Relaxed structures from a DFT study of Bi on Zr's site in ZrO2 (P21/c)

They can include metastable forms and reference structures, such as a clean host or a free molecule. Learned potentials proposed many of the starting structures, and made any amorphous part.

A periodic cell (BiO192Zr95, charge +1), relaxed in r2SCAN:
288
Lattice="12.0494 0 -10.5175 -14.5882 -5.2251 -5.2588 -8.5635 10.4501 -10.5175" pbc="T T T"
Zr -10.199 5.444 -24.765
O -6.622 6.569 -23.784
O -11.297 3.88 -23.548
O -4.294 6.103 -22.854
O -9.448 6.095 -22.846
Zr -12.875 5.001 -22.566
Zr -7.717 5.001 -22.563
Zr -5.483 7.618 -22.139
O -8.904 3.481 -21.854
O -7.059 1.257 -21.152
O -7.061 6.492 -21.153
O -1.91 6.492 -21.147
O -11.733 3.957 -20.92
O -6.579 3.953 -20.921
O -1.429 9.182 -20.916
O -9.888 1.739 -20.218
O -4.735 1.737 -20.218
O -9.888 6.961 -20.218
O -4.735 6.964 -20.221
O 0.418 6.965 -20.211
Zr -13.314 2.836 -19.933
Zr -8.154 2.828 -19.934
Zr -3.005 2.831 -19.931
Zr -3.006 8.059 -19.931
Zr 2.15 8.058 -19.929
Zr -5.919 0.217 -19.507
Zr -16.233 5.441 -19.51
Zr -11.066 5.436 -19.509
Zr -5.917 5.442 -19.511
Zr -0.777 5.447 -19.507
O -9.339 4.347 -19.223
O -14.497 4.361 -19.224
O -4.187 4.352 -19.224
O 0.964 9.578 -19.223
O -7.496 1.342 -18.522
O -2.342 1.343 -18.521
O -12.637 6.579 -18.522
O -7.496 6.565 -18.523
O -2.348 6.572 -18.519
O 2.809 6.572 -18.517
O -7.021 -1.339 -18.287
O -17.324 3.882 -18.292
O -12.173 3.886 -18.289
O -7.012 3.877 -18.292
O -1.863 3.881 -18.289
O -1.866 9.108 -18.289
O -10.325 0.875 -17.59
O -5.169 0.87 -17.591
O -0.014 0.874 -17.588
O -15.48 6.107 -17.593
O -10.317 6.089 -17.585
O -5.172 6.095 -17.589
O -0.024 6.1 -17.585
O 5.137 6.091 -17.586
Zr -8.593 -0.215 -17.298
Zr -3.438 -0.22 -17.301
Zr -18.907 4.998 -17.303
Zr -13.752 5.005 -17.301
Zr -8.582 4.998 -17.302
Zr -3.44 5.006 -17.302
Zr 1.702 5.015 -17.301
Zr -11.511 2.397 -16.878
Zr -6.352 2.39 -16.881
Zr -1.204 2.395 -16.878
Zr -11.493 7.589 -16.862
Zr -6.355 7.615 -16.881
Zr -1.208 7.622 -16.878
Zr 3.953 7.617 -16.877
O -4.623 -1.74 -16.593
O -14.934 3.49 -16.594
O -9.777 3.486 -16.594
O -4.624 3.483 -16.595
O 0.531 3.484 -16.593
O -4.628 8.71 -16.594
O 0.527 8.712 -16.594
O -2.776 -3.958 -15.888
O -13.088 1.27 -15.892
O -7.932 1.269 -15.892
O -2.779 1.267 -15.892
O 2.369 1.271 -15.89
O -13.082 6.487 -15.885
O -7.934 6.492 -15.892
O -2.782 6.495 -15.891
O 2.371 6.494 -15.888
O -7.451 -1.268 -15.662
O -2.299 -1.269 -15.657
O -17.759 3.96 -15.661
O -12.606 3.954 -15.659
O -7.449 3.955 -15.662
O -2.298 3.958 -15.662
O 2.855 3.957 -15.658
O -7.453 9.181 -15.66
O -2.303 9.184 -15.661
O -5.608 -3.482 -14.957
O -0.451 -3.484 -14.957
O -15.914 1.742 -14.959
O -10.76 1.741 -14.961
O -5.605 1.737 -14.961
O -0.458 1.743 -14.954
O 4.703 1.737 -14.963
O -15.91 6.976 -14.976
O -10.758 6.963 -14.954
O -5.609 6.965 -14.96
O -0.457 6.972 -14.957
Zr -9.029 -2.395 -14.679
Zr -3.876 -2.394 -14.671
Zr 1.276 -2.391 -14.671
Zr -19.333 2.831 -14.672
Zr -14.184 2.833 -14.674
Zr -9.028 2.832 -14.676
Zr -3.875 2.832 -14.676
Zr 1.269 2.832 -14.667
Zr 6.415 2.847 -14.659
Zr -9.018 8.053 -14.67
Zr -3.879 8.056 -14.675
Zr -11.947 0.224 -14.256
Zr -6.791 0.219 -14.251
Zr -17.095 5.447 -14.252
Zr -6.79 5.442 -14.25
Zr -1.64 5.448 -14.252
Zr -1.641 0.219 -14.248
Zr 3.516 0.217 -14.249
Zr -11.945 5.434 -14.242
Zr 3.507 5.454 -14.245
O -10.218 -0.872 -13.971
O -5.061 -0.873 -13.961
O 0.093 -0.871 -13.964
O -20.517 4.351 -13.964
O -15.365 4.358 -13.966
O -10.214 4.351 -13.963
O -5.061 4.352 -13.965
O 0.092 4.359 -13.967
O 5.239 4.353 -13.964
O -5.064 9.578 -13.964
O -3.212 -3.881 -13.261
O -13.525 1.345 -13.263
O -8.369 1.343 -13.265
O -3.217 1.345 -13.262
O 1.939 1.344 -13.262
O 7.101 1.349 -13.27
O -13.519 6.564 -13.253
O -8.368 6.567 -13.261
O -3.219 6.57 -13.262
O 1.936 6.575 -13.261
O -13.04 -1.343 -13.033
O -7.891 -1.347 -13.037
O -2.736 -1.344 -13.025
O 2.42 -1.343 -13.033
O -18.189 3.879 -13.034
O -13.042 3.88 -13.03
O -7.889 3.879 -13.033
O -2.734 3.883 -13.035
O 2.415 3.883 -13.031
O -7.883 9.103 -13.029
O -6.041 -4.35 -12.332
O -16.349 0.866 -12.33
O -11.2 0.874 -12.335
O -6.043 0.874 -12.33
O -0.891 0.872 -12.326
O 4.267 0.876 -12.334
O 9.423 0.867 -12.316
O -11.193 6.096 -12.327
O -6.042 6.095 -12.33
O -0.892 6.1 -12.33
Zr -9.476 -0.224 -12.06
Zr -14.61 -0.211 -12.048
Zr -4.313 -0.218 -12.044
Zr 0.843 -0.218 -12.044
Zr 5.994 -0.218 -12.042
Zr -14.62 5.003 -12.04
Zr -9.463 5.007 -12.044
Zr -4.309 5.01 -12.049
Zr 0.839 5.009 -12.045
Zr -7.234 -2.838 -11.632
Zr -2.067 -2.835 -11.624
Zr -17.533 2.389 -11.621
Zr -12.382 2.395 -11.62
Zr -7.235 2.392 -11.628
Zr -2.075 2.399 -11.628
Zr 3.079 2.394 -11.622
Zr 8.234 2.397 -11.618
Zr -12.376 7.614 -11.608
Zr -7.226 7.614 -11.617
Zr -2.077 7.619 -11.622
O -10.656 -1.744 -11.339
O -5.502 -1.738 -11.332
O -0.343 -1.74 -11.335
O 4.81 -1.737 -11.335
O -15.804 3.482 -11.337
O -10.652 3.489 -11.333
O -5.504 3.486 -11.338
O -0.344 3.487 -11.337
O 4.81 3.486 -11.338
O -10.646 8.708 -11.33
O -5.496 8.705 -11.334
O -8.807 -3.955 -10.635
O -3.654 -3.957 -10.634
O -13.955 1.269 -10.634
O -8.82 1.269 -10.643
O -3.648 1.269 -10.633
O 1.501 1.27 -10.634
O 6.656 1.27 -10.637
O -8.804 6.492 -10.63
O -3.651 6.495 -10.634
O -13.478 -1.268 -10.399
O -8.33 -1.268 -10.413
O -3.169 -1.275 -10.388
O 1.982 -1.268 -10.402
O -13.479 3.956 -10.401
O -8.325 3.956 -10.4
O -3.176 3.959 -10.409
O 1.983 3.959 -10.404
O -8.32 9.18 -10.399
O -11.64 -3.484 -9.7
O -6.481 -3.486 -9.708
O -11.63 1.742 -9.699
O -6.488 1.73 -9.703
O -1.323 1.747 -9.703
O 3.827 1.739 -9.703
O -6.477 6.963 -9.697
Zr -15.047 -2.391 -9.405
Zr -9.913 -2.399 -9.421
Zr -4.744 -2.428 -9.442
Zr 0.412 -2.402 -9.418
Zr -9.911 2.848 -9.416
Zr -4.766 2.843 -9.437
Zr 0.414 2.838 -9.417
Zr -12.816 0.222 -8.991
Zr -7.721 0.223 -9.035
Zr -2.481 0.226 -9.014
Zr 2.641 0.221 -8.992
Zr 7.796 0.219 -8.993
Zr -7.668 5.449 -8.99
Zr -2.507 5.445 -8.995
O -16.237 -0.875 -8.707
O -11.08 -0.866 -8.709
O -5.95 -0.871 -8.719
O -0.787 -0.881 -8.707
O 4.369 -0.873 -8.705
O -11.091 4.359 -8.704
O -5.937 4.35 -8.706
O -0.778 4.352 -8.707
O -9.247 -3.881 -8.005
O -4.107 1.343 -8
O 1.059 1.344 -8.005
O 6.217 1.342 -8.007
O -9.226 1.351 -8.005
O -4.087 6.563 -8.004
O -13.91 -1.345 -7.771
O -8.762 -1.347 -7.782
O -3.62 -1.335 -7.757
O 1.539 -1.346 -7.773
O -8.768 3.889 -7.769
O -3.604 3.869 -7.781
O -12.071 -4.355 -7.069
O -6.971 0.858 -7.075
O -1.768 0.873 -7.082
O 3.386 0.872 -7.071
Zr -10.339 -0.219 -6.782
Bi -5.2 -0.193 -6.815
Zr -0.03 -0.224 -6.783
Zr 5.118 -0.221 -6.788
Zr -5.181 5.002 -6.789
Zr -13.252 -2.833 -6.358
Zr -8.127 -2.841 -6.375
Zr -2.913 2.414 -6.364
Zr 2.199 2.391 -6.365
Zr -8.125 2.429 -6.341
O -6.351 -1.758 -6.068
O -11.519 -1.74 -6.078
O -1.219 -1.74 -6.071
O -6.37 3.475 -6.078
O -1.204 3.484 -6.077
O -9.675 -3.955 -5.381
O -4.518 1.243 -5.382
O 0.62 1.266 -5.373
O -9.193 -1.269 -5.148
O -4.037 -1.277 -5.117
O -4.047 3.939 -5.143
O -2.218 1.752 -4.438
Zr -5.612 -2.406 -4.125
Zr -3.36 0.209 -3.702
Zr 1.768 0.217 -3.73
O -6.798 -0.874 -3.446
O -1.642 -0.877 -3.437
O 0.19 1.343 -2.743
O -4.473 -1.348 -2.502
Zr -0.891 -0.224 -1.514

A periodic cell (BiO192Zr95, charge -1), relaxed in r2SCAN:
288
Lattice="12.0494 0 -10.5175 -14.5882 -5.2251 -5.2588 -8.5635 10.4501 -10.5175" pbc="T T T"
Zr -10.202 5.45 -24.762
O -6.635 6.582 -23.725
O -11.298 3.883 -23.548
O -9.463 6.093 -22.831
O -4.321 6.06 -22.795
Zr -12.877 5.004 -22.56
Zr -7.724 5.013 -22.551
Zr -5.49 7.616 -22.124
O -8.906 3.483 -21.85
O -7.066 1.271 -21.151
O -7.072 6.492 -21.124
O -1.909 6.492 -21.141
O -11.73 3.959 -20.924
O -6.581 3.959 -20.916
O -1.426 9.182 -20.918
O -9.892 1.747 -20.213
O -4.744 1.746 -20.212
O -9.897 6.972 -20.206
O -4.745 6.98 -20.196
O 0.42 6.967 -20.212
Zr -13.302 2.822 -19.942
Zr -8.16 2.836 -19.931
Zr -3.01 2.834 -19.932
Zr -3.004 8.058 -19.932
Zr 2.154 8.062 -19.931
Zr -5.924 0.221 -19.509
Zr -16.228 5.425 -19.526
Zr -11.078 5.446 -19.504
Zr -5.926 5.448 -19.502
Zr -0.772 5.445 -19.507
O -14.466 4.333 -19.265
O -9.338 4.362 -19.226
O -4.191 4.36 -19.227
O 0.97 9.584 -19.231
O -7.502 1.347 -18.522
O -2.365 1.352 -18.518
O -12.651 6.571 -18.516
O -7.503 6.572 -18.508
O -2.349 6.571 -18.519
O 2.809 6.577 -18.523
O -7.017 -1.345 -18.295
O -17.327 3.853 -18.3
O -12.147 3.866 -18.297
O -7.018 3.882 -18.288
O -1.867 3.886 -18.29
O -1.864 9.104 -18.295
O -10.324 0.866 -17.587
O -5.182 0.869 -17.584
O -0.036 0.891 -17.597
O -15.462 5.94 -17.619
O -10.331 6.091 -17.578
O -5.177 6.093 -17.582
O -0.022 6.096 -17.593
O 5.136 6.101 -17.587
Zr -8.592 -0.221 -17.307
Zr -3.446 -0.217 -17.301
Zr -18.886 5.016 -17.302
Zr -13.728 4.983 -17.313
Zr -8.6 5.007 -17.298
Zr -3.445 5.008 -17.301
Zr 1.713 5.009 -17.305
Zr -11.508 2.385 -16.877
Zr -6.36 2.394 -16.879
Zr -1.214 2.402 -16.877
Zr -11.517 7.624 -16.867
Zr -6.361 7.619 -16.873
Zr -1.205 7.616 -16.881
Zr 3.951 7.622 -16.881
O -4.629 -1.741 -16.595
O -14.896 3.431 -16.606
O -9.773 3.474 -16.596
O -4.626 3.481 -16.598
O 0.516 3.499 -16.594
O -4.63 8.711 -16.596
O 0.537 8.693 -16.615
O -2.792 -3.956 -15.89
O -13.077 1.252 -15.891
O -7.933 1.265 -15.894
O -2.786 1.272 -15.891
O 2.365 1.322 -15.91
O -13.07 6.476 -15.874
O -7.935 6.488 -15.885
O -2.783 6.489 -15.893
O 2.379 6.494 -15.899
O -18.361 6.405 -15.777
O -7.452 -1.268 -15.67
O -2.309 -1.261 -15.659
O -17.725 3.928 -15.662
O -12.59 3.94 -15.653
O -7.451 3.954 -15.659
O -2.305 3.956 -15.66
O 2.854 3.971 -15.666
O -7.453 9.179 -15.657
O -2.305 9.171 -15.67
O -5.613 -3.477 -14.954
O -15.908 1.727 -14.957
O -10.754 1.735 -14.956
O -5.611 1.743 -14.956
O -0.455 1.739 -14.962
O 4.694 1.757 -14.957
O -5.607 6.953 -14.963
O -0.452 6.955 -14.967
O -0.493 -3.457 -14.937
O -10.752 6.962 -14.947
O -15.869 6.949 -14.824
Zr -9.028 -2.396 -14.683
Zr -3.875 -2.394 -14.673
Zr 1.268 -2.397 -14.659
Zr -19.33 2.843 -14.677
Zr -14.183 2.828 -14.673
Zr -9.026 2.827 -14.673
Zr -3.878 2.83 -14.672
Zr 1.28 2.834 -14.684
Zr 6.431 2.833 -14.678
Zr -9.028 8.054 -14.668
Zr -3.883 8.055 -14.67
Zr -11.945 0.216 -14.251
Zr -6.792 0.216 -14.254
Zr -1.638 5.443 -14.251
Zr 3.515 5.445 -14.252
Zr -1.641 0.22 -14.246
Zr 3.506 0.243 -14.24
Zr -17.114 5.441 -14.224
Zr -11.938 5.434 -14.245
Zr -6.792 5.441 -14.248
O -10.213 -0.874 -13.972
O -5.06 -0.87 -13.968
O -15.368 4.334 -13.953
O 0.091 4.35 -13.966
O -20.519 4.363 -13.959
O -10.202 4.352 -13.967
O -5.06 4.351 -13.967
O 5.251 4.36 -13.972
O -5.094 9.54 -13.957
O 0.071 -0.876 -13.943
O -3.221 -3.88 -13.257
O -13.522 1.339 -13.264
O -8.367 1.34 -13.265
O -3.221 1.342 -13.263
O 1.93 1.349 -13.259
O 7.093 1.346 -13.264
O -8.363 6.566 -13.259
O -3.218 6.556 -13.265
O 1.937 6.561 -13.264
O -13.497 6.559 -13.237
O -7.885 -1.349 -13.053
O -13.044 -1.345 -13.036
O -2.74 -1.346 -13.028
O 2.412 -1.342 -13.004
O -18.201 3.882 -13.025
O -13.033 3.876 -13.029
O -7.881 3.875 -13.03
O -2.734 3.874 -13.034
O 2.421 3.879 -13.036
O -7.887 9.1 -13.022
O -6.046 -4.364 -12.326
O -16.355 0.869 -12.326
O -11.195 0.87 -12.333
O -6.047 0.865 -12.326
O -0.896 0.874 -12.324
O 4.259 0.871 -12.311
O 9.42 0.87 -12.316
O -11.18 6.094 -12.321
O -6.039 6.096 -12.328
O -0.893 6.081 -12.331
Zr -9.461 -0.225 -12.055
Zr -14.62 -0.217 -12.049
Zr -4.313 -0.222 -12.043
Zr 0.836 -0.227 -12.038
Zr 5.99 -0.22 -12.047
Zr -14.621 4.999 -12.041
Zr -9.455 5.006 -12.043
Zr -4.305 5.007 -12.047
Zr 0.84 5.001 -12.048
Zr -7.23 -2.831 -11.632
Zr -2.082 -2.832 -11.613
Zr -17.537 2.393 -11.619
Zr -12.378 2.39 -11.622
Zr -7.224 2.391 -11.618
Zr -2.077 2.392 -11.621
Zr 3.072 2.395 -11.617
Zr 8.231 2.392 -11.623
Zr -12.372 7.61 -11.609
Zr -7.216 7.621 -11.617
Zr -2.071 7.617 -11.62
O 4.818 -1.753 -11.343
O -10.663 -1.738 -11.345
O -5.49 -1.747 -11.338
O -0.35 -1.743 -11.324
O -15.8 3.47 -11.334
O -10.647 3.484 -11.344
O -5.492 3.482 -11.345
O -0.343 3.481 -11.335
O 4.81 3.481 -11.343
O -10.643 8.706 -11.335
O -5.488 8.711 -11.329
O -8.795 -3.956 -10.68
O -3.657 -3.958 -10.628
O -13.966 1.272 -10.638
O -8.808 1.266 -10.638
O -3.653 1.267 -10.636
O 1.498 1.265 -10.63
O 6.655 1.268 -10.641
O -8.798 6.496 -10.631
O -3.652 6.487 -10.632
O -13.494 -1.267 -10.412
O -8.316 -1.271 -10.448
O -3.173 -1.267 -10.4
O 1.976 -1.271 -10.39
O 1.983 3.949 -10.404
O -13.479 3.957 -10.401
O -8.322 3.961 -10.404
O -3.168 3.957 -10.405
O -8.319 9.185 -10.397
O -11.655 -3.491 -9.717
O -6.492 -3.473 -9.691
O -11.635 1.742 -9.704
O -1.327 1.743 -9.697
O 3.822 1.746 -9.697
O -6.482 1.762 -9.696
O -6.475 6.974 -9.695
Zr -15.053 -2.391 -9.412
Zr -9.916 -2.392 -9.433
Zr -4.758 -2.39 -9.408
Zr 0.402 -2.394 -9.404
Zr -9.904 2.842 -9.418
Zr -4.751 2.839 -9.421
Zr 0.404 2.832 -9.415
Zr -12.836 0.222 -8.997
Zr -7.685 0.217 -9.001
Zr -2.508 0.22 -8.995
Zr 2.639 0.221 -8.99
Zr 7.798 0.219 -8.996
Zr -2.514 5.447 -8.992
Zr -7.663 5.451 -8.991
O -16.244 -0.866 -8.71
O -11.179 -0.909 -8.706
O -5.941 -0.867 -8.706
O -0.778 -0.864 -8.706
O 4.376 -0.864 -8.717
O -0.783 4.35 -8.706
O -11.088 4.357 -8.709
O -5.927 4.367 -8.713
O -9.326 -3.972 -8.13
O 1.06 1.345 -8.003
O 6.222 1.343 -8.023
O -9.248 1.392 -8.008
O -4.075 1.36 -8.014
O -4.086 6.575 -8.004
O -8.867 -1.212 -7.913
O -13.932 -1.341 -7.77
O -3.597 -1.338 -7.777
O 1.545 -1.343 -7.767
O -8.755 3.904 -7.775
O -3.608 3.888 -7.773
O -12.079 -4.362 -7.064
O -6.93 0.849 -7.06
O -1.769 0.867 -7.063
O 3.387 0.871 -7.075
Zr -10.37 -0.203 -6.797
Zr -5.149 -0.187 -6.791
Zr -0.036 -0.223 -6.779
Zr 5.122 -0.219 -6.793
Zr -5.183 5.01 -6.787
Zr -13.253 -2.831 -6.361
Zr -8.103 2.398 -6.373
Zr -2.94 2.405 -6.365
Zr 2.195 2.388 -6.364
Bi -8.035 -2.793 -6.349
O -1.202 -1.757 -6.082
O -11.535 -1.747 -6.079
O -6.361 3.484 -6.086
O -1.218 3.487 -6.08
O -6.151 -1.747 -6.038
O -4.519 1.283 -5.375
O 0.612 1.267 -5.377
O -3.938 -1.253 -5.109
O -9.313 -1.154 -5.08
O -4.041 3.964 -5.146
O -2.198 1.755 -4.438
Zr -5.571 -2.386 -4.115
Zr -3.363 0.229 -3.728
Zr 1.772 0.215 -3.727
O -6.799 -0.857 -3.455
O -1.629 -0.86 -3.443
O 0.191 1.346 -2.744
O -4.47 -1.345 -2.5
Zr -0.893 -0.22 -1.521
